Relaxed structures from a DFT study of the intrinsic stacking fault on (111) in a random diamond-cubic Si0.333Ge0.667 alloy

They can include metastable forms and reference structures, such as a clean host or a free molecule. Learned potentials proposed many of the starting structures, and made any amorphous part.

The alloy (Ge96Si48), relaxed in r2SCAN:
144
Lattice="11.861 -6.848 0 0 13.6959 0 0 -2.2827 19.4068" pbc="T T T"
Ge 3.976 -2.298 0.402
Si 7.914 -2.283 0.374
Ge 1.931 1.143 0.416
Ge 5.94 1.182 0.373
Ge 9.866 1.181 0.385
Ge 0.005 4.562 0.407
Si 3.994 4.559 0.428
Si 7.887 4.576 0.417
Ge 11.805 4.587 0.376
Ge 2.008 7.991 0.409
Si 5.965 7.965 0.429
Ge 9.868 7.953 0.37
Ge 9.904 -5.738 2.826
Ge 3.954 -2.32 2.845
Ge 7.941 -2.28 2.78
Ge 9.879 1.111 2.828
Si 1.944 1.172 2.815
Ge 5.93 1.162 2.816
Si 3.972 4.579 2.796
Si 7.914 4.592 2.799
Ge 11.812 4.587 2.826
Si 5.911 7.989 2.797
Ge 11.855 -2.309 2.856
Ge 2.026 8.002 2.853
Ge 7.882 -4.592 3.6
Si 9.888 -1.156 3.624
Ge 1.963 -1.101 3.609
Ge 5.945 -1.143 3.621
Si 0.008 2.255 3.613
Ge 3.915 2.312 3.581
Ge 5.937 5.717 3.63
Si 9.836 5.692 3.617
Ge 0.005 9.127 3.633
Ge 7.915 2.331 3.654
Ge 2.018 5.688 3.655
Si 4.003 9.103 3.658
Ge 9.885 -1.138 6.028
Ge 0.005 2.28 6.008
Ge 3.971 2.307 6.025
Ge 9.818 5.682 6.027
Si 3.991 9.083 6.034
Ge 7.857 -4.603 6.053
Ge 5.94 -1.18 6.06
Ge 1.973 -1.142 6.05
Si 7.929 2.313 6.061
Ge 11.836 2.285 6.07
Si 2.037 5.732 6.062
Si 5.928 5.74 6.063
Si 5.896 -3.458 6.837
Ge 9.862 -3.443 6.837
Si 9.861 3.416 6.843
Ge 5.966 3.462 6.84
Ge 2.019 10.239 6.819
Ge 11.826 -6.86 6.862
Ge 3.963 0.013 6.86
Ge 7.904 0.043 6.872
Ge 1.985 3.465 6.85
Ge 0.044 6.819 6.875
Si 3.978 6.843 6.852
Si 7.869 6.83 6.865
Ge 5.918 -3.439 9.236
Ge 9.882 3.426 9.241
Si 3.964 6.803 9.23
Si 7.933 6.862 9.233
Ge 11.85 -6.807 9.313
Ge 9.882 -3.452 9.282
Ge 3.963 0.043 9.307
Si 7.878 0.027 9.275
Ge 2.001 3.429 9.298
Ge 5.913 3.418 9.296
Si -0.001 6.823 9.282
Ge 1.986 10.255 9.26
Ge 5.936 7.94 10.039
Si 9.842 -5.716 10.104
Ge 3.952 -2.276 10.096
Ge 11.859 -2.276 10.125
Ge 7.895 -2.25 10.054
Si 5.958 1.142 10.113
Ge 9.876 1.111 10.053
Si 1.982 1.163 10.084
Si 3.957 4.588 10.061
Ge 7.91 4.609 10.062
Ge 1.991 7.937 10.06
Ge 0.006 11.412 10.114
Si 9.852 -5.694 12.498
Ge 7.932 -2.26 12.522
Si 11.822 -2.311 12.545
Ge 1.971 1.145 12.496
Si 5.965 1.119 12.501
Ge 9.845 1.127 12.521
Ge 3.945 4.57 12.485
Ge 7.934 4.618 12.522
Ge 1.971 8.007 12.532
Ge 5.972 7.964 12.508
Si 0.021 11.401 12.539
Ge 3.927 -2.293 12.555
Ge 11.824 -6.857 13.308
Ge 5.943 -3.435 13.337
Si 9.891 -3.45 13.296
Si 7.88 0.008 13.328
Ge 11.836 -0.039 13.329
Ge 1.943 3.437 13.35
Ge 5.95 3.397 13.299
Ge 9.915 3.436 13.333
Si 7.945 6.877 13.332
Si 1.943 10.288 13.347
Ge 3.984 0.029 13.359
Ge 3.973 6.854 13.374
Ge 9.865 -3.449 15.728
Si 1.976 10.284 15.729
Ge 5.935 -3.449 15.799
Ge 0.007 0.044 15.785
Si 3.924 0.03 15.786
Ge 7.874 -0.039 15.755
Si 1.991 3.404 15.773
Ge 5.923 3.417 15.76
Ge 9.888 3.428 15.796
Ge 0.012 6.839 15.784
Si 3.989 6.863 15.792
Ge 7.912 6.877 15.76
Ge 3.918 -2.256 16.55
Ge 2.02 8.021 16.546
Si 9.879 -5.699 16.569
Si 7.907 -2.31 16.55
Ge 5.89 1.128 16.63
Ge 9.862 1.122 16.62
Si 2.004 1.173 16.558
Ge 0.024 4.525 16.567
Ge 3.933 4.584 16.569
Ge 7.892 4.575 16.629
Si 5.924 7.967 16.581
Ge 0.04 11.416 16.597
Ge 7.908 -2.307 18.949
Ge 9.863 -5.703 18.969
Ge 3.937 -2.272 19.002
Ge 2.024 1.166 18.975
Si 5.939 1.184 19.04
Si 9.821 1.173 19.021
Ge 4.008 4.543 19.022
Si 7.878 4.535 19.043
Ge 0.003 4.577 19.007
Si 11.849 4.569 18.991
Ge 5.973 7.944 18.99
Ge 1.966 8.005 18.99

The alloy (Ge96Si48), relaxed in r2SCAN:
144
Lattice="11.861 -6.848 0 0 13.6959 0 1.9768 1.1413 19.407" pbc="T T T"
Si 7.911 -2.288 0.375
Ge 11.863 -2.288 0.402
Ge 1.926 1.136 0.416
Ge 5.937 1.182 0.375
Ge 9.864 1.18 0.383
Si 3.997 4.557 0.427
Si 7.884 4.573 0.417
Ge 11.805 4.586 0.376
Ge 2.008 7.991 0.409
Si 5.965 7.965 0.431
Ge 9.87 7.95 0.373
Ge 3.976 11.392 0.402
Ge 7.939 -2.283 2.781
Ge 9.878 1.111 2.826
Si 1.941 1.168 2.815
Ge 5.929 1.162 2.817
Si 3.974 4.578 2.794
Si 7.913 4.59 2.799
Ge 11.812 4.588 2.826
Si 5.911 7.99 2.799
Ge 9.906 7.957 2.827
Ge 3.955 11.374 2.845
Ge 11.853 -2.309 2.853
Ge 2.025 8.002 2.852
Si 11.871 -4.591 3.613
Si 9.886 -1.154 3.622
Ge 5.947 -1.141 3.621
Ge 3.913 2.313 3.579
Ge 11.867 2.281 3.631
Ge 5.939 5.718 3.632
Si 9.836 5.693 3.618
Ge 7.883 9.103 3.603
Ge 1.964 12.593 3.611
Ge 7.915 2.331 3.654
Ge 2.019 5.687 3.65
Si 4.002 9.104 3.66
Ge 11.87 -4.564 6.008
Ge 9.883 -1.135 6.025
Ge 3.97 2.31 6.023
Ge 9.818 5.686 6.03
Si 3.991 9.086 6.036
Ge 5.943 -1.175 6.061
Si 7.929 2.313 6.059
Ge 11.839 2.289 6.067
Si 2.04 5.732 6.059
Si 5.931 5.742 6.064
Ge 7.859 9.092 6.057
Ge 1.975 12.555 6.052
Ge 9.864 -3.44 6.832
Si 9.86 3.416 6.834
Ge 5.967 3.461 6.836
Si 3.979 6.844 6.849
Ge 2.02 10.24 6.831
Si 5.897 10.24 6.832
Ge 3.964 0.017 6.857
Ge 7.905 0.045 6.885
Ge 11.904 -0.028 6.861
Ge 1.986 3.467 6.856
Si 7.868 6.829 6.879
Ge 11.828 6.838 6.86
Ge 9.878 3.422 9.228
Si 3.963 6.802 9.227
Ge 5.918 10.259 9.228
Ge 9.885 -3.447 9.273
Ge 3.964 0.048 9.302
Si 7.878 0.029 9.294
Si 11.859 -0.025 9.264
Ge 2.002 3.429 9.306
Ge 5.913 3.415 9.29
Si 7.93 6.859 9.253
Ge 11.852 6.891 9.31
Ge 1.983 10.254 9.278
Ge 5.927 7.947 10.043
Ge 7.896 -2.257 10.051
Ge 11.857 -2.267 10.121
Si 5.951 1.148 10.124
Ge 9.888 1.114 10.055
Si 1.983 1.16 10.093
Si 3.964 4.587 10.058
Ge 7.909 4.595 10.069
Ge 11.851 4.566 10.108
Ge 1.986 7.926 10.055
Si 9.848 7.988 10.099
Ge 3.959 11.427 10.093
Ge 7.942 -2.296 12.515
Si 11.823 -2.272 12.543
Ge 1.99 1.131 12.51
Si 5.915 1.128 12.517
Ge 9.912 1.153 12.525
Ge 7.953 4.547 12.53
Ge 3.957 4.569 12.48
Si 11.815 4.557 12.531
Ge 1.941 7.954 12.527
Ge 5.932 7.984 12.512
Si 9.891 8.029 12.487
Ge 3.951 11.452 12.551
Si 9.912 -3.439 13.307
Si 3.975 0.035 13.337
Ge 7.893 0.013 13.328
Si 11.84 -0.043 13.326
Ge 1.944 3.449 13.322
Si 9.916 3.421 13.33
Ge 11.824 6.837 13.305
Ge 7.955 6.869 13.321
Ge 1.926 10.288 13.318
Ge 5.937 3.396 13.352
Ge 3.954 6.841 13.375
Ge 5.944 10.277 13.37
Ge 9.886 -3.407 15.744
Si 3.964 0.021 15.721
Ge 11.839 -0.026 15.748
Ge 7.906 -0.018 15.793
Si 5.896 3.441 15.782
Ge 9.864 3.38 15.756
Ge 1.99 3.472 15.793
Si 3.973 6.822 15.791
Ge 7.907 6.85 15.775
Ge 11.853 6.852 15.778
Ge 1.986 10.268 15.776
Si 5.964 10.285 15.789
Ge 3.996 11.45 16.538
Si 7.901 -2.304 16.567
Si 11.851 -2.282 16.567
Ge 2.014 1.141 16.578
Si 9.88 1.112 16.557
Ge 5.896 1.166 16.566
Ge 7.868 4.548 16.613
Si 3.986 4.592 16.571
Ge 11.84 4.552 16.624
Ge 2.003 7.952 16.565
Ge 5.911 8.01 16.578
Ge 9.873 8.001 16.644
Ge 7.95 -2.329 18.981
Ge 11.836 -2.284 18.967
Si 1.962 1.14 18.979
Ge 5.914 1.149 19.013
Ge 9.88 1.115 18.955
Ge 4.002 4.585 18.984
Si 7.915 4.605 19.03
Si 11.798 4.599 19.022
Ge 1.98 8.003 19.006
Ge 5.985 7.968 19.027
Ge 3.941 11.429 18.984
Si 9.858 7.96 19.053

The alloy (Ge96Si48), relaxed in r2SCAN:
144
Lattice="11.861 -6.848 0 0 13.6959 0 -1.9768 1.1413 19.4074" pbc="T T T"
Si 7.913 -2.289 0.371
Ge 1.933 1.138 0.418
Ge 5.937 1.179 0.374
Ge 9.867 1.178 0.386
Ge 0.005 4.562 0.404
Si 3.998 4.558 0.426
Si 7.888 4.571 0.416
Ge 11.805 4.584 0.378
Ge 2.008 7.991 0.41
Si 5.967 7.966 0.429
Ge 9.873 7.952 0.37
Ge 3.978 11.395 0.403
Ge 7.94 -2.284 2.778
Ge 9.88 1.11 2.829
Si 1.944 1.169 2.816
Ge 5.929 1.162 2.816
Si 3.975 4.579 2.794
Si 7.915 4.59 2.798
Si 5.912 7.991 2.797
Ge 9.907 7.957 2.826
Ge -0.05 11.435 2.828
Ge 3.956 11.375 2.845
Ge -0.007 4.54 2.854
Ge 2.025 8.002 2.853
Si 9.886 -1.157 3.623
Ge 1.963 -1.102 3.609
Ge 5.945 -1.14 3.62
Si 0.009 2.258 3.613
Ge 3.913 2.313 3.579
Ge 5.938 5.72 3.63
Si 9.835 5.693 3.619
Ge 0.004 9.129 3.635
Ge 7.884 9.103 3.602
Ge 7.915 2.331 3.654
Ge 2.018 5.688 3.653
Si 4 9.104 3.659
Ge 1.973 -1.14 6.05
Ge 9.881 -1.138 6.027
Ge 0.003 2.285 6.009
Ge 3.968 2.308 6.02
Ge 9.814 5.684 6.031
Si 3.988 9.084 6.034
Ge 5.938 -1.174 6.059
Si 7.929 2.314 6.06
Si 2.038 5.733 6.061
Si 5.929 5.745 6.063
Ge -0.028 9.137 6.071
Ge 7.859 9.093 6.054
Ge 9.862 -3.441 6.846
Si 9.859 3.418 6.849
Ge 5.965 3.462 6.827
Ge 2.017 10.241 6.824
Si 5.897 10.24 6.822
Ge 3.961 0.017 6.864
Ge 7.903 0.045 6.876
Ge 1.986 3.465 6.852
Ge 0.042 6.82 6.864
Si 3.979 6.843 6.855
Si 7.869 6.831 6.877
Ge -0.035 13.686 6.854
Si 3.965 6.802 9.236
Ge 5.922 10.259 9.212
Ge 9.884 -3.449 9.296
Ge -0.009 0.043 9.301
Ge 3.962 0.046 9.315
Si 7.878 0.028 9.28
Ge 2.004 3.426 9.3
Ge 5.912 3.416 9.277
Ge 9.879 3.426 9.251
Si -0.002 6.824 9.267
Si 7.933 6.861 9.25
Ge 1.983 10.255 9.267
Ge 5.934 7.953 10.038
Ge 3.961 -2.282 10.082
Ge 7.887 -2.251 10.054
Ge 9.882 1.107 10.057
Si 1.975 1.162 10.096
Si 5.958 1.151 10.112
Ge 0.006 4.581 10.119
Si 3.964 4.579 10.06
Ge 7.897 4.601 10.067
Ge 1.984 7.934 10.051
Si 9.853 7.977 10.109
Ge 0.003 11.422 10.116
Ge 3.984 -2.294 12.536
Ge 7.879 -2.259 12.524
Ge 1.941 1.126 12.515
Ge 9.857 1.117 12.526
Si 5.96 1.16 12.503
Ge 3.981 4.542 12.486
Si -0.002 4.559 12.534
Ge 7.879 4.562 12.528
Ge 1.966 7.977 12.52
Ge 5.95 8.029 12.505
Si 9.904 7.972 12.501
Si -0.004 11.445 12.542
Si 5.939 -3.419 13.338
Ge 9.902 -3.44 13.312
Ge 3.989 0.024 13.32
Si 7.87 0.018 13.318
Si 5.931 3.387 13.313
Ge 9.901 3.437 13.32
Ge 3.979 6.845 13.33
Ge 7.936 6.871 13.339
Si -0.034 13.685 13.321
Ge 1.955 3.438 13.357
Ge -0.014 6.803 13.371
Ge 1.955 10.294 13.36
Si -0.002 0.012 15.712
Ge 7.879 -0.016 15.742
Ge 5.903 3.375 15.746
Ge 5.93 -3.406 15.763
Ge 9.9 -3.385 15.789
Ge 3.96 -0.016 15.788
Si 1.942 3.449 15.785
Ge 9.903 3.421 15.777
Si 0.014 6.819 15.789
Ge 3.95 6.842 15.782
Ge 7.912 6.856 15.8
Si 2.002 10.288 15.783
Ge 1.938 1.165 16.544
Ge 0.042 11.45 16.55
Ge 9.928 -5.707 16.597
Si 7.902 -2.278 16.558
Si 5.925 1.115 16.566
Ge 9.908 1.105 16.563
Ge 3.916 4.544 16.621
Ge 7.886 4.546 16.613
Si 0.03 4.592 16.575
Ge 1.954 8.01 16.573
Ge 5.919 7.997 16.647
Si 3.942 11.394 16.566
Ge 7.888 -2.281 18.961
Ge 1.96 1.147 18.998
Ge 5.928 1.116 18.96
Ge 9.888 1.155 19.004
Ge 0.049 4.586 18.986
Si 3.964 4.603 19.034
Si 7.845 4.595 19.016
Ge 2.031 7.969 19.024
Si 9.876 7.989 18.992
Ge -0.01 11.431 18.992
Ge 3.994 11.368 18.98
Si 5.905 7.958 19.055

The alloy (Ge96Si48), relaxed in r2SCAN:
144
Lattice="11.861 -6.848 0 0 13.6959 0 1.9768 1.1413 19.4062" pbc="T T T"
Si 7.914 -2.285 0.38
Ge 11.864 -2.287 0.416
Ge 1.922 1.13 0.423
Ge 5.943 1.187 0.394
Ge 9.866 1.183 0.38
Si 3.993 4.554 0.42
Si 7.892 4.575 0.422
Ge 11.806 4.59 0.392
Ge 2.009 7.986 0.425
Si 5.967 7.969 0.434
Ge 9.868 7.95 0.378
Ge 3.971 11.391 0.396
Ge 7.939 -2.282 2.786
Ge 9.878 1.113 2.826
Si 1.939 1.165 2.821
Ge 5.93 1.164 2.832
Si 3.971 4.575 2.791
Si 7.916 4.591 2.803
Ge 11.813 4.591 2.839
Si 5.91 7.991 2.801
Ge 9.904 7.957 2.834
Ge 3.951 11.372 2.843
Ge 11.854 -2.308 2.864
Ge 2.026 7.998 2.865
Si 11.868 -4.592 3.617
Si 9.885 -1.154 3.626
Ge 5.941 -1.144 3.623
Ge 3.909 2.312 3.584
Ge 11.864 2.28 3.635
Ge 5.936 5.716 3.628
Si 9.834 5.693 3.626
Ge 7.88 9.103 3.609
Ge 1.964 12.593 3.621
Ge 7.917 2.333 3.663
Ge 2.019 5.683 3.662
Si 4.002 9.103 3.665
Ge 11.867 -4.566 6.011
Ge 9.882 -1.135 6.029
Ge 3.966 2.308 6.028
Ge 9.817 5.684 6.037
Si 3.991 9.085 6.04
Ge 5.937 -1.177 6.064
Si 7.931 2.315 6.068
Ge 11.836 2.288 6.071
Si 2.039 5.729 6.069
Si 5.928 5.741 6.061
Ge 7.857 9.094 6.063
Ge 1.976 12.555 6.062
Ge 9.865 -3.44 6.84
Ge 5.965 3.463 6.837
Ge 2.019 10.238 6.83
Si 5.896 10.241 6.841
Ge 3.964 0.018 6.872
Ge 7.903 0.044 6.88
Ge 11.905 -0.027 6.868
Si 9.864 3.418 6.851
Ge 1.984 3.463 6.866
Si 3.981 6.844 6.853
Si 7.867 6.829 6.876
Ge 11.827 6.839 6.866
Si 3.967 6.803 9.232
Si 7.93 6.859 9.247
Ge 5.92 10.262 9.239
Ge 9.887 -3.447 9.284
Ge 3.967 0.048 9.321
Si 7.879 0.029 9.285
Si 11.861 -0.022 9.271
Ge 1.998 3.425 9.316
Ge 5.912 3.419 9.291
Ge 9.886 3.425 9.25
Ge 11.85 6.892 9.316
Ge 1.986 10.253 9.273
Ge 5.933 7.948 10.043
Ge 7.9 -2.251 10.051
Ge 11.859 -2.263 10.123
Ge 9.882 1.109 10.054
Si 1.979 1.155 10.101
Si 5.96 1.153 10.121
Si 3.957 4.585 10.058
Ge 7.907 4.598 10.065
Ge 11.868 4.572 10.114
Ge 1.99 7.928 10.054
Si 9.843 7.984 10.098
Ge 3.951 11.423 10.098
Ge 7.941 -2.295 12.5
Si 11.825 -2.267 12.524
Ge 1.961 1.116 12.501
Ge 9.86 1.118 12.507
Si 5.969 1.163 12.493
Ge 7.931 4.531 12.506
Ge 3.942 4.567 12.461
Si 11.883 4.589 12.519
Ge 1.976 7.973 12.507
Ge 5.973 8.003 12.496
Si 9.847 8.001 12.468
Ge 3.926 11.442 12.539
Ge 11.808 -4.549 13.284
Si 9.902 -1.155 13.307
Ge 5.953 -1.105 13.306
Ge 3.982 2.265 13.316
Si 7.897 2.262 13.3
Ge 11.848 2.318 13.302
Ge 5.938 5.698 13.312
Ge 9.913 5.736 13.293
Ge 3.968 9.128 13.345
Si 7.942 9.125 13.287
Si 1.939 12.549 13.338
Ge 1.94 5.673 13.354
Ge 9.902 -1.148 15.732
Si 3.958 2.309 15.748
Ge 7.929 2.27 15.729
Ge 7.904 9.162 15.713
Si 1.969 12.559 15.724
Ge 11.86 -4.532 15.76
Ge 5.952 -1.15 15.766
Ge 11.847 2.266 15.765
Si 1.981 5.658 15.779
Ge 5.883 5.686 15.768
Ge 9.886 5.732 15.757
Si 3.94 9.115 15.757
Si 11.886 -2.262 16.549
Ge 2.011 1.135 16.548
Si 9.882 1.122 16.536
Ge 2.001 7.945 16.544
Ge 3.919 11.39 16.524
Si 7.93 -2.28 16.551
Ge 5.907 1.164 16.563
Si 3.92 4.537 16.552
Ge 7.904 4.571 16.608
Ge 11.881 4.585 16.597
Ge 5.908 8.007 16.561
Ge 9.872 8.017 16.626
Ge 7.953 -2.325 18.98
Ge 11.842 -2.282 18.969
Si 1.958 1.139 18.973
Ge 9.876 1.116 18.953
Ge 5.921 1.156 19.022
Ge 3.991 4.575 18.982
Si 7.923 4.607 19.039
Si 11.808 4.606 19.018
Ge 1.985 8.002 19.005
Ge 5.987 7.971 19.026
Ge 3.929 11.419 18.988
Si 9.854 7.961 19.053

The alloy (Ge96Si48), relaxed in r2SCAN:
144
Lattice="11.861 -6.848 0 0 13.6959 0 -1.9768 1.1413 19.4066" pbc="T T T"
Si 7.91 -2.286 0.368
Ge 1.933 1.132 0.411
Ge 5.938 1.184 0.395
Ge 9.863 1.184 0.392
Ge 0.001 4.564 0.408
Si 3.996 4.553 0.435
Si 7.888 4.573 0.413
Ge 11.805 4.588 0.385
Ge 2.01 7.983 0.415
Si 5.967 7.967 0.43
Ge 9.861 7.954 0.391
Ge 3.978 11.395 0.417
Ge 7.939 -2.284 2.778
Ge 9.878 1.112 2.833
Si 1.947 1.166 2.813
Ge 5.929 1.163 2.834
Si 3.974 4.576 2.801
Si 7.916 4.591 2.797
Si 5.912 7.991 2.798
Ge 9.901 7.959 2.842
Ge -0.048 11.436 2.834
Ge -0.007 4.54 2.858
Ge 2.028 7.996 2.859
Ge 3.956 11.374 2.857
Si 9.886 -1.156 3.624
Ge 1.965 -1.102 3.618
Ge 5.949 -1.143 3.628
Si 0.013 2.255 3.612
Ge 3.912 2.312 3.589
Ge 5.94 5.718 3.63
Si 9.836 5.691 3.625
Ge 0.007 9.127 3.634
Ge 7.88 9.105 3.612
Ge 7.917 2.334 3.663
Ge 2.02 5.683 3.662
Si 4.004 9.101 3.664
Ge 9.883 -1.137 6.029
Ge 0.008 2.283 6.008
Ge 3.967 2.308 6.03
Ge 9.818 5.683 6.037
Si 3.991 9.084 6.04
Ge 5.941 -1.177 6.066
Ge 1.973 -1.14 6.059
Si 7.93 2.316 6.069
Si 2.038 5.729 6.07
Si 5.93 5.742 6.061
Ge -0.024 9.136 6.07
Ge 7.857 9.094 6.064
Ge 9.865 -3.441 6.84
Ge 5.963 3.464 6.838
Ge 2.018 10.239 6.826
Si 5.895 10.241 6.84
Ge 3.962 0.017 6.867
Ge 7.903 0.045 6.882
Si 9.863 3.417 6.854
Ge 1.983 3.463 6.867
Ge 0.042 6.822 6.868
Si 3.981 6.842 6.853
Si 7.867 6.829 6.877
Ge -0.036 13.689 6.867
Si 3.966 6.801 9.231
Si 7.927 6.86 9.249
Ge 5.918 10.262 9.236
Ge 9.884 -3.446 9.285
Ge -0.015 0.046 9.318
Ge 3.962 0.046 9.315
Si 7.877 0.028 9.287
Ge 1.996 3.425 9.318
Ge 5.909 3.419 9.291
Ge 9.883 3.425 9.254
Si -0.003 6.828 9.272
Ge 1.983 10.253 9.268
Ge 5.931 7.949 10.043
Ge 3.951 -2.275 10.088
Ge 7.898 -2.252 10.056
Ge 9.88 1.109 10.061
Si 1.979 1.154 10.102
Si 5.956 1.15 10.113
Ge -0.003 4.587 10.12
Si 3.956 4.584 10.062
Ge 7.903 4.598 10.066
Ge 1.993 7.93 10.05
Si 9.839 7.986 10.103
Ge 0.007 11.422 10.115
Ge 3.93 -2.257 12.526
Ge 7.938 -2.298 12.507
Ge 1.968 1.113 12.503
Ge 9.858 1.115 12.515
Si 5.964 1.159 12.481
Ge 7.925 4.532 12.508
Si -0.035 4.584 12.519
Ge 3.942 4.567 12.468
Ge 1.984 7.975 12.501
Ge 5.969 8.007 12.496
Si 9.844 8.003 12.475
Si 0.027 11.438 12.52
Si 7.933 -4.573 13.299
Si 9.902 -1.16 13.311
Ge 5.946 -1.104 13.305
Ge -0.047 2.302 13.274
Ge 3.988 2.264 13.324
Si 7.886 2.26 13.293
Ge 1.938 5.676 13.35
Ge 5.933 5.707 13.317
Ge 9.912 5.733 13.289
Ge -0.006 9.162 13.29
Si 1.954 12.543 13.337
Ge 3.969 9.134 13.354
Ge 7.891 -4.532 15.73
Si 2.018 -1.163 15.725
Ge 9.896 -1.183 15.736
Ge 0.022 2.315 15.745
Ge 7.858 2.263 15.719
Ge 0.015 9.125 15.746
Ge 5.918 -1.139 15.769
Si 3.984 2.268 15.759
Si 1.962 5.68 15.77
Ge 5.894 5.722 15.772
Ge 9.891 5.725 15.753
Si 3.948 9.155 15.773
Si 7.903 -2.271 16.541
Ge 2.021 1.112 16.526
Si 5.898 1.14 16.544
Ge 9.872 1.132 16.547
Si 3.938 11.393 16.537
Ge 9.886 -5.672 16.592
Ge 3.915 4.535 16.603
Si 0.032 4.583 16.559
Ge 7.889 4.567 16.593
Ge 2.015 7.958 16.555
Ge 5.892 8.025 16.614
Ge 0.045 11.433 16.55
Ge 7.887 -2.286 18.963
Ge 1.975 1.143 18.999
Ge 5.922 1.123 18.959
Ge 9.883 1.159 19.005
Ge 0.045 4.585 18.986
Si 3.96 4.602 19.036
Si 7.849 4.599 19.015
Ge 2.037 7.961 19.025
Si 5.903 7.962 19.046
Si 9.858 7.997 19.001
Ge -0.008 11.425 19.004
Ge 3.988 11.371 18.973

The alloy (Ge96Si48), relaxed in r2SCAN:
144
Lattice="11.861 -6.848 0 0 13.6959 0 0 -2.2827 19.4061" pbc="T T T"
Ge 3.973 -2.303 0.412
Si 7.913 -2.282 0.386
Ge 1.93 1.137 0.425
Ge 5.939 1.187 0.377
Ge 9.864 1.185 0.387
Ge 0.007 4.562 0.402
Si 3.99 4.553 0.433
Si 7.889 4.575 0.424
Ge 11.805 4.586 0.377
Ge 2.01 7.982 0.43
Si 5.966 7.965 0.42
Ge 9.865 7.952 0.385
Ge 9.902 -5.737 2.838
Ge 7.939 -2.28 2.79
Ge 9.878 1.115 2.83
Si 1.944 1.17 2.822
Ge 5.928 1.166 2.822
Si 3.969 4.577 2.801
Si 7.915 4.592 2.804
Ge 11.813 4.589 2.829
Si 5.91 7.991 2.792
Ge 3.953 -2.321 2.853
Ge 11.857 -2.307 2.854
Ge 2.028 7.998 2.869
Ge 7.878 -4.59 3.609
Si 9.889 -1.153 3.624
Ge 1.963 -1.1 3.617
Ge 5.944 -1.138 3.625
Si 0.009 2.259 3.615
Ge 3.913 2.314 3.589
Ge 5.936 5.72 3.628
Si 9.836 5.693 3.624
Ge 0.005 9.13 3.636
Ge 7.915 2.334 3.661
Ge 2.018 5.685 3.666
Si 4.004 9.104 3.665
Ge 9.885 -1.136 6.029
Ge 0.007 2.284 6.011
Ge 3.968 2.309 6.032
Ge 9.818 5.684 6.034
Si 3.992 9.085 6.041
Ge 7.855 -4.601 6.063
Ge 5.939 -1.175 6.064
Ge 1.973 -1.139 6.058
Si 7.93 2.315 6.068
Ge 11.837 2.289 6.073
Si 2.037 5.729 6.073
Si 5.928 5.742 6.061
Si 5.894 -3.454 6.841
Ge 9.864 -3.441 6.841
Ge 5.965 3.463 6.838
Ge 2.02 10.24 6.828
Ge 11.826 -6.857 6.864
Ge 3.963 0.015 6.869
Ge 7.905 0.043 6.88
Si 9.863 3.417 6.851
Ge 1.983 3.462 6.868
Ge 0.043 6.821 6.873
Si 3.98 6.842 6.855
Si 7.867 6.827 6.873
Ge 5.918 -3.435 9.238
Si 3.966 6.8 9.233
Si 7.928 6.856 9.244
Ge 11.847 -6.806 9.313
Ge 9.884 -3.45 9.286
Ge 3.965 0.042 9.317
Si 7.879 0.026 9.285
Si 11.86 -0.023 9.277
Ge 1.997 3.423 9.319
Ge 5.912 3.417 9.291
Ge 9.885 3.424 9.25
Ge 1.986 10.254 9.272
Ge 5.933 7.947 10.037
Si 9.84 -5.715 10.098
Ge 3.952 -2.276 10.102
Ge 7.897 -2.253 10.056
Ge 11.856 -2.265 10.127
Si 5.958 1.149 10.113
Ge 9.88 1.11 10.058
Si 1.979 1.152 10.093
Si 3.959 4.582 10.063
Ge 7.907 4.597 10.065
Ge 1.992 7.931 10.054
Ge 0.007 11.421 10.116
Si 9.847 -5.699 12.469
Ge 3.93 -2.255 12.544
Ge 7.936 -2.297 12.506
Si 11.822 -2.268 12.53
Ge 1.965 1.111 12.489
Ge 9.856 1.12 12.512
Si 5.966 1.16 12.483
Ge 7.93 4.532 12.506
Ge 3.946 4.564 12.469
Ge 1.98 7.979 12.505
Ge 5.973 8.005 12.487
Si 0.023 11.44 12.523
Si 7.94 -4.576 13.289
Ge 11.815 -4.557 13.277
Si 9.896 -1.152 13.308
Si 1.945 -1.145 13.34
Ge 5.951 -1.098 13.315
Ge 3.983 2.255 13.314
Si 7.887 2.263 13.294
Ge 11.848 2.319 13.299
Ge 1.941 5.677 13.34
Ge 5.942 5.705 13.313
Ge 9.911 5.732 13.302
Ge 3.975 9.128 13.355
Ge 7.907 -4.574 15.72
Ge 9.862 -1.161 15.729
Si 1.99 -1.113 15.728
Si 3.929 2.259 15.745
Ge 7.88 2.298 15.718
Ge 5.949 -1.143 15.778
Ge 0.008 2.241 15.752
Si 1.978 5.688 15.754
Ge 5.908 5.738 15.769
Ge 9.888 5.75 15.772
Ge 0.013 9.143 15.759
Si 3.985 9.107 15.774
Ge 3.926 -2.306 16.538
Si 7.909 -2.304 16.534
Si 2.01 1.12 16.525
Ge 2.016 7.957 16.539
Si 9.878 -5.686 16.558
Ge 9.863 1.146 16.589
Ge 5.894 1.168 16.613
Ge 3.923 4.53 16.553
Ge 0.022 4.564 16.551
Ge 7.896 4.582 16.613
Si 5.924 8.009 16.557
Ge 0.042 11.456 16.584
Ge 9.86 -5.704 18.975
Ge 3.939 -2.276 19.007
Ge 7.905 -2.309 18.952
Ge 2.024 1.154 18.964
Si 5.938 1.193 19.042
Si 9.819 1.178 19.012
Ge 4.003 4.535 19.023
Si 7.882 4.531 19.045
Ge 0.004 4.585 19.009
Si 11.846 4.574 18.996
Ge 1.966 7.989 18.998
Ge 5.974 7.953 18.986
